Relaxed structures: Fm-3m Rb2Se(111) on R-3m LiCoO2(0001)

1 cell of Rb2Se(111) on 4 of LiCoO2(0001), with [1-10] along [1-210]; the film is strained by −0.8% and −0.8% in the plane and +0.9% along its normal. The learned potential PET-MAD placed the film on the substrate, for up to three pairs of terminations. DFT then relaxed up to 6 Å on each side of the interface, with the rest of the substrate held and the rest of the film rigid, and the same atoms of each slab alone.

The interface (16 Co, 16 Li, 32 O, 8 Rb and 4 Se atoms), relaxed in r2SCAN+rVV10:
76
Lattice="-5.6061 0 0 2.8031 -4.855 0 0 0 50.4" pbc="T T F"
Li -1.445 -4.071 7.489
Li -2.846 -1.644 7.489
O -2.791 -4.849 8.432
O -4.192 -2.421 8.432
O -1.419 -2.439 8.37
O -2.821 -0.012 8.37
Co -2.811 -3.242 9.436
Co 0.009 -3.233 9.387
Co -4.212 -0.814 9.436
Co -1.393 -0.806 9.387
O 1.386 -4.055 10.419
O -1.387 -4.038 10.435
O -2.788 -1.611 10.435
O -0.015 -1.627 10.419
Li -2.799 -4.854 11.733
Li -4.2 -2.426 11.733
Li -1.399 -2.43 11.725
Li -2.801 -0.002 11.725
O -2.803 -3.237 13.037
O 0 -3.237 13.037
O -4.205 -0.809 13.037
O -1.401 -0.809 13.037
Co -1.401 -4.046 14.058
Co 1.401 -4.046 14.058
Co -2.803 -1.618 14.058
Co 0 -1.618 14.058
O -1.401 -2.428 15.079
O 1.402 -2.428 15.079
O -2.803 0 15.079
O 0 0 15.079
Li -2.803 -3.237 16.368
Li 0 -3.237 16.368
Li -4.205 -0.809 16.368
Li -1.401 -0.809 16.368
O -1.401 -4.046 17.657
O 1.401 -4.046 17.657
O -2.803 -1.618 17.657
O 0 -1.618 17.657
Co -1.401 -2.428 18.678
Co 1.402 -2.428 18.678
Co -2.803 0 18.678
Co 0 0 18.678
O -2.803 -3.237 19.699
O 0 -3.237 19.699
O -4.205 -0.809 19.699
O -1.401 -0.809 19.699
Li -1.398 -4.043 20.991
Li 1.398 -4.043 20.983
Li -2.803 -1.616 20.993
Li -0.002 -1.62 20.983
O -2.79 -4.846 22.304
O -4.192 -2.419 22.299
O -1.412 -2.434 22.287
O -2.815 -0.004 22.287
Co -2.806 -3.243 23.328
Co 0.007 -3.232 23.298
Co -4.213 -0.807 23.328
Co -1.395 -0.804 23.289
O 1.387 -4.054 24.297
O -2.797 -1.613 24.329
O -0.016 -1.625 24.297
O -1.366 -4.024 24.38
Li -1.413 -2.311 25.346
Li -2.708 -0.067 25.346
Rb 1.262 -2.504 26.569
Se -1.697 -0.979 27.746
Rb -1.705 -4.221 28.873
Rb -1.707 -0.985 31.18
Se -1.707 -4.223 32.358
Rb 1.093 -2.606 33.538
Rb -1.707 -4.222 35.836
Se 1.096 -2.604 37.014
Rb -1.71 -0.987 38.194
Rb 1.098 -2.602 40.474
Se -1.708 -0.982 41.706
Rb -1.711 -4.223 42.92

The strained slab of Fm-3m Rb2Se(111) alone (8 Rb and 4 Se atoms), relaxed in r2SCAN+rVV10:
12
Lattice="-5.6061 0 0 2.8031 -4.855 0 0 0 30.24" pbc="T T F"
Rb 1.085 -2.604 6.884
Se -1.723 -0.987 8.104
Rb -1.718 -4.227 9.336
Rb -1.71 -0.991 11.616
Se -1.711 -4.228 12.794
Rb 1.089 -2.611 13.974
Rb -1.71 -4.228 16.273
Se 1.093 -2.61 17.451
Rb -1.714 -0.993 18.631
Rb 1.094 -2.607 20.91
Se -1.712 -0.988 22.142
Rb -1.714 -4.229 23.356
